Relaxed structures from a DFT study of the recoil ejection of H from the surface of Si(111), with one H on each top Si atom, then modified (added HF: 2.6 per nm²)

They can include metastable forms, forms that only their symmetry keeps from distorting, and reference structures, such as a clean host or a free molecule. Many lattices were held, and may come from another functional. Learned potentials proposed many of the starting structures, and made any amorphous part.

A slab (3 F, 21 H and 54 Si atoms), relaxed in r2SCAN with the first 27 atoms held:
78
Lattice="11.531 0 0 -5.7655 9.9861 0 0 0 25.6" pbc="T T F"
H 1.922 1.11 2
H 5.765 1.11 2
H 9.609 1.11 2
H 0 4.438 2
H 3.844 4.438 2
H 7.687 4.438 2
H -1.922 7.767 2
H 1.922 7.767 2
H 5.766 7.767 2
Si 1.922 1.11 3.496
Si 5.765 1.11 3.496
Si 9.609 1.11 3.496
Si 0 4.438 3.496
Si 3.844 4.438 3.496
Si 7.687 4.438 3.496
Si -1.922 7.767 3.496
Si 1.922 7.767 3.496
Si 5.766 7.767 3.496
Si 0 0 4.28
Si 3.844 0 4.28
Si 7.687 0 4.28
Si -1.922 3.329 4.28
Si 1.922 3.329 4.28
Si 5.766 3.329 4.28
Si -3.844 6.657 4.28
Si 0 6.657 4.28
Si 3.844 6.657 4.28
Si 3.863 0.011 6.608
Si 11.528 0.001 6.623
Si -1.921 3.328 6.64
Si 1.919 3.328 6.631
Si 5.762 3.327 6.638
Si -0.002 6.654 6.631
Si 3.836 6.654 6.63
Si 7.687 6.653 6.624
Si 1.918 9.984 6.636
Si -3.821 8.889 7.341
Si 0.006 2.209 7.422
Si 3.834 2.213 7.424
Si 7.686 2.217 7.426
Si 1.918 5.544 7.425
Si -1.927 5.555 7.422
Si 5.763 5.554 7.415
Si -0.009 8.87 7.421
Si 3.847 8.872 7.414
H -3.755 8.928 8.828
Si -0.011 2.206 9.772
Si 3.841 2.206 9.774
Si 7.68 2.215 9.778
Si -1.938 5.545 9.772
Si 1.905 5.538 9.778
Si 5.753 5.512 9.765
Si -0.012 8.881 9.772
Si 3.81 8.883 9.764
Si 5.76 1.105 10.55
Si -0.032 4.419 10.507
Si 3.839 4.418 10.514
Si 7.683 4.432 10.55
Si 1.904 7.773 10.512
H -4.686 8.381 10.466
Si 9.602 1.107 10.55
Si 5.579 7.657 10.658
Si 1.913 1.46 10.865
Si -1.612 7.581 10.87
H 1.916 0.013 11.152
H -2.86 8.303 11.182
H 5.759 1.104 12.043
H 9.602 1.099 12.042
H -0.044 4.411 11.999
H 3.864 4.407 12.005
H 7.675 4.433 12.041
H 1.904 7.803 12.003
H 1.917 2.16 12.18
H -0.985 7.223 12.174
Si 5.404 7.562 12.972
F 4.091 6.838 13.492
F 6.629 6.786 13.622
F 5.409 9.013 13.619
